Relaxed surfaces of NHfTa (P3m1)

Miller indices refer to the conventional cell with roughly a = 3.1 Å, c = 5.1 Å. A slab's termination, or an adsorbate's site, needn't be the most stable one. Unless it was free, the lattice is the bulk crystal's, which may come from another functional.

A (12-33) slab (12 Hf, 12 N and 12 Ta atoms), relaxed in r2SCAN with the first 14 atoms held:
36
Lattice="5.9156 0 0 0.8327 8.2624 0 0 0 25.1395" pbc="T T F"
N 1.669 0.428 10.637
Ta 0.609 2.323 11.001
Hf 3.609 1.425 11.121
N 2.502 3.325 11.513
Ta 1.441 5.22 11.876
Hf 4.441 4.322 11.996
N 3.335 6.222 12.388
Ta 2.274 8.117 12.752
Hf 5.274 7.219 12.871
N 3.335 0.856 13.263
Ta 2.274 2.752 13.627
Hf 5.274 1.853 13.747
N 4.167 3.753 14.138
Ta 3.107 5.649 14.502
Hf 1.886 6.497 7.67
Ta 4.895 7.305 7.817
N 5.9 0.061 7.965
Hf 1.891 1.013 8.513
Ta 4.943 1.869 8.572
N 0.808 2.937 8.811
Ta 5.699 4.829 9.219
Hf 2.724 3.883 9.341
N 1.669 5.798 9.758
Ta 6.541 7.662 10.174
Hf 3.595 6.779 10.263
Hf 6.143 4.756 14.572
N 5.028 6.664 15.025
Ta 3.154 0.355 15.314
Hf 1.039 7.661 15.691
N 5.002 1.292 15.97
Ta 3.996 3.141 16.14
Hf 1.031 2.271 16.338
N 5.885 4.086 16.819
Ta 4.897 5.848 16.959
Hf 1.884 5.147 17.255
N 6.548 6.719 17.573

A (02-23) slab (10 Hf, 10 N and 10 Ta atoms), relaxed in r2SCAN with the first 12 atoms held:
30
Lattice="3.1387 0 0 -1.5694 12.9255 0 0 0 24.6975" pbc="T T F"
Hf 0 10.623 10.663
N 1.569 9.039 10.784
Ta 0 7.496 10.871
Hf 1.569 5.018 11.718
N 0 3.433 11.839
Ta 1.569 1.891 11.925
Hf 1.569 12.338 12.772
N 0 10.754 12.893
Ta 1.569 9.211 12.98
Hf 0 6.733 13.827
N 1.569 5.148 13.948
Ta 0 3.606 14.034
Hf 1.569 1.495 7.606
N 1.569 12.83 7.569
Ta 0 11.468 7.887
N 0 7.259 8.562
Hf 1.569 8.829 8.562
Ta 1.57 5.85 8.889
Hf 0 3.325 9.559
N 1.569 1.719 9.748
Ta 0 0.204 9.873
Hf 1.569 1.163 14.845
N 1.569 12.486 14.941
Ta 0 10.882 15.103
Ta 1.57 5.362 16.047
Hf 1.569 8.428 15.961
N 0 6.863 16.178
Hf 0 2.803 16.97
Ta 1.569 12.687 16.95
N 1.569 1.256 17.183

A (02-23) slab (20 Hf, 20 N and 20 Ta atoms), relaxed in r2SCAN with the first 18 atoms held:
60
Lattice="6.2774 0 0 -1.5694 12.9255 0 0 0 25.5449" pbc="T T F"
Hf 1.569 5.018 11.597
Hf 4.708 5.018 11.597
N 0 3.433 11.718
N 3.139 3.433 11.718
Ta 1.569 1.891 11.804
Ta 4.708 1.891 11.804
Hf 1.569 12.338 12.652
Hf 4.708 12.338 12.652
N 0 10.754 12.772
N 3.139 10.754 12.772
Ta 1.569 9.211 12.859
Ta 4.708 9.211 12.859
Hf 0 6.733 13.706
Hf 3.139 6.733 13.706
N 1.569 5.148 13.827
N 4.708 5.148 13.827
Ta 0 3.606 13.913
Ta 3.139 3.606 13.913
N 4.71 12.51 7.598
Ta 0.057 11.442 7.787
Ta 3.085 11.441 7.787
Hf 1.57 8.836 8.415
N -0.003 7.251 8.476
N 3.145 7.252 8.474
Hf 4.709 8.856 8.48
Ta 1.572 5.899 8.834
Ta 4.71 5.893 8.813
N 1.575 1.732 9.536
N 4.703 1.732 9.536
Hf 0 3.261 9.508
Hf 3.14 3.256 9.504
Ta 0.001 0.243 9.615
Ta 3.139 0.222 9.686
Hf 0.013 10.644 10.537
Hf 3.126 10.644 10.536
N 1.569 9.039 10.648
N 4.709 9.062 10.662
Ta 0 7.531 10.796
Ta 3.139 7.533 10.796
Hf 1.567 1.159 14.729
Hf 4.71 1.16 14.729
N 4.708 12.452 14.848
N 1.569 12.475 14.862
Ta 0.006 10.871 14.961
Ta 3.132 10.872 14.962
Ta 1.57 5.346 15.918
Ta 4.706 5.338 15.918
Hf 1.569 8.384 15.893
N 0.009 6.805 16.038
N 3.129 6.806 16.039
Hf 4.708 8.363 16.061
Hf -0.001 2.843 16.842
Hf 3.138 2.861 16.837
Ta 1.57 12.791 16.934
Ta 4.708 12.76 16.903
N 1.573 1.336 17.064
N 4.705 1.337 17.064
Hf -0.005 10.346 17.875
Hf 3.144 10.347 17.876
N 4.708 9.126 18.022

A (11-22) slab (10 Hf, 10 N and 10 Ta atoms), relaxed in r2SCAN with the first 12 atoms held:
30
Lattice="5.4364 0 0 0 5.9156 0 0 0 27.6648" pbc="T T F"
N 2.718 3.422 11.491
Ta 3.624 1.528 12.157
Hf 4.53 4.528 12.183
N 0 2.589 12.821
Ta 0.906 0.696 13.487
Hf 1.812 3.695 13.514
N 2.718 1.756 14.151
Hf 4.53 2.863 14.844
Ta 3.624 5.778 14.817
N 0 0.924 15.481
Ta 0.906 4.946 16.148
Hf 1.812 2.03 16.174
N 0.279 5.791 7.608
Hf 1.791 1.134 8.163
Ta 1.01 4.132 8.348
N 2.7 5.094 8.83
Hf 4.527 0.283 9.344
Ta 3.573 3.197 9.58
N 5.426 4.277 10.165
Ta 0.88 2.322 10.823
Hf 1.802 5.394 10.904
N 2.7 0.092 16.823
Ta 3.647 4.118 17.437
Hf 4.534 1.185 17.488
N 5.424 5.178 18.131
Ta 0.875 3.305 18.823
Hf 1.822 0.327 18.856
N 2.703 4.307 19.486
Ta 3.652 2.479 19.827
Hf 4.443 5.388 20.095

A (11-20) slab (20 Hf, 20 N and 20 Ta atoms), relaxed in r2SCAN:
60
Lattice="7.3958 0 0 0.5965 7.3717 0 0 0 30.6935" pbc="T T F"
N 1.964 1.898 7.574
Hf 2.176 7.155 7.556
Ta 2.368 3.891 7.778
N 0.077 0.021 9.007
N 3.952 3.738 9.028
Hf 7.531 5.256 9.009
Hf 3.574 1.525 9.079
Ta 0.559 2.122 9.211
Ta 4.348 5.831 9.215
Ta 5.939 0.296 10.536
Hf 5.534 3.354 10.514
N 5.985 5.529 10.608
N 2.036 1.827 10.671
Ta 2.451 3.982 10.725
Hf 2.171 6.998 10.665
Hf 3.579 1.472 12.201
N 4.019 3.664 12.21
Hf 7.524 5.18 12.17
Ta 4.5 5.807 12.223
N 7.99 7.363 12.208
Ta 0.486 2.141 12.251
Ta 5.899 0.29 13.772
N 2.021 1.816 13.78
Hf 5.557 3.32 13.756
Ta 2.481 3.975 13.792
N 6.008 5.509 13.782
Hf 2.164 6.997 13.774
Hf 3.567 1.474 15.347
Ta 0.495 2.128 15.347
N 4.012 3.662 15.347
Hf 7.549 5.162 15.347
Ta 4.487 5.808 15.347
N 0.608 7.346 15.347
Ta 5.899 0.29 16.921
N 2.021 1.816 16.914
Hf 5.557 3.32 16.937
Ta 2.481 3.975 16.902
N 6.008 5.509 16.911
Hf 2.164 6.997 16.919
Ta 0.486 2.141 18.443
Hf 3.579 1.472 18.492
N 4.019 3.664 18.484
Hf 7.524 5.18 18.524
Ta 4.5 5.807 18.47
N 7.99 7.363 18.486
N 2.036 1.827 20.022
Ta 2.451 3.982 19.968
Hf 2.171 6.998 20.029
N 5.985 5.529 20.086
Ta 5.939 0.296 20.157
Hf 5.534 3.354 20.18
Ta 0.559 2.122 21.482
Ta 4.348 5.831 21.478
Hf 3.574 1.525 21.614
N 0.077 0.021 21.686
N 3.952 3.738 21.665
Hf 7.531 5.256 21.684
Ta 2.368 3.891 22.916
N 1.964 1.898 23.12
Hf 2.176 7.155 23.138

A (21-33) slab (12 Hf, 12 N and 12 Ta atoms), relaxed in r2SCAN with the first 15 atoms held:
36
Lattice="5.9156 0 0 -0.8327 8.2624 0 0 0 25.6032" pbc="T T F"
Ta 1.528 7.904 10.929
N 3.422 3.326 11.001
Hf 4.528 7.014 11.101
Ta 1.528 2.539 11.804
N 2.589 6.223 11.876
Hf 4.528 1.649 11.976
Ta 0.696 5.436 12.68
N 2.589 0.857 12.752
Hf 3.695 4.546 12.852
Ta 0.696 0.07 13.555
N 1.756 3.754 13.627
Hf 2.863 7.442 13.727
Ta -0.137 2.967 14.43
N 0.924 6.651 14.502
Hf 2.863 2.077 14.602
N 4.951 8.021 7.651
Hf 0.286 6.605 8.438
N 4.888 2.766 8.513
Ta 3.279 7.407 8.501
Hf 0.309 1.267 9.056
N 4.261 5.797 9.219
Ta 3.299 2.071 9.325
Hf 5.362 4.106 10.081
Ta 2.341 5.072 10.102
N 4.327 0.438 10.15
Ta 4.95 5.84 15.26
N 0.924 1.286 15.39
Hf 2.026 4.962 15.437
Ta 4.97 0.518 16.215
N 0.102 4.182 16.224
Hf 1.165 7.837 16.366
Ta 4.142 3.442 16.971
N 5.132 7.091 17.134
Hf 1.171 2.552 17.177
Ta 3.329 6.151 17.609
Hf 0.304 5.424 18.016

A (12-32) slab (11 Hf, 11 N and 11 Ta atoms), relaxed in r2SCAN with the first 12 atoms held:
33
Lattice="5.9156 0 0 2.5849 7.607 0 0 0 25.2996" pbc="T T F"
Hf 1.943 2.793 10.967
N 5.92 3.887 11.145
Ta 4.026 5 11.303
Hf 7.026 5.666 11.918
N 5.087 6.76 12.096
Ta 0.609 0.266 12.253
Hf 3.609 0.932 12.868
N 1.669 2.026 13.046
Ta 5.692 3.14 13.204
Hf 2.776 3.805 13.819
N 6.752 4.899 13.997
Ta 4.859 6.013 14.155
Ta 4.132 1.116 7.82
Hf 1.093 1.853 8.136
N 5.04 2.913 8.28
Ta 3.211 3.974 8.645
Hf 6.118 4.657 9.048
N 4.169 5.729 9.186
Ta 8.261 6.904 9.413
Hf 5.314 7.477 9.945
N 0.851 1.025 10.193
Ta 4.875 2.109 10.413
Hf 7.878 6.7 14.719
N 3.332 0.189 14.965
Ta 1.434 1.32 15.175
Hf 4.41 1.957 15.895
N 2.518 3.085 15.938
Ta 6.595 4.188 15.966
Hf 3.631 4.822 16.632
N 7.629 5.857 16.884
Ta 5.791 6.999 16.904
Hf 2.772 7.588 17.569
N 4.282 0.838 17.713

A (12-31) slab (11 Hf, 11 N and 11 Ta atoms), relaxed in r2SCAN with the first 11 atoms held:
33
Lattice="5.9156 0 0 -1.7523 7.1852 0 0 0 25.2225" pbc="T T F"
Hf 2.776 0.448 10.677
Ta 5.692 0.13 11.526
N 4.167 5.126 11.61
Hf 4.441 2.911 11.684
Ta 1.441 2.593 12.532
N 1.669 0.404 12.617
Hf 0.191 5.374 12.69
Ta 3.107 5.055 13.539
N 3.335 2.867 13.623
Hf 3.609 0.651 13.697
Ta 0.609 0.333 14.545
Hf 1.836 0.453 7.647
N 1.776 2.573 7.629
Ta 1.462 4.582 7.786
N 3.26 4.976 8.591
Ta 3.022 7.105 8.646
Hf 3.632 2.763 8.673
Ta 0.593 2.397 9.498
N 0.811 0.221 9.557
Hf -0.713 5.212 9.592
N 2.506 2.666 10.599
Ta 2.254 4.826 10.597
N -0.891 5.324 14.597
Hf -0.608 3.101 14.676
N 2.514 0.636 15.649
Ta 2.317 2.824 15.611
Hf 1.068 5.59 15.775
Ta 3.963 5.212 16.407
N 4.258 3.081 16.673
Hf 4.44 0.896 16.759
Ta 1.313 0.355 17.381
N -0.282 5.515 17.617
Hf 0.166 3.411 17.666
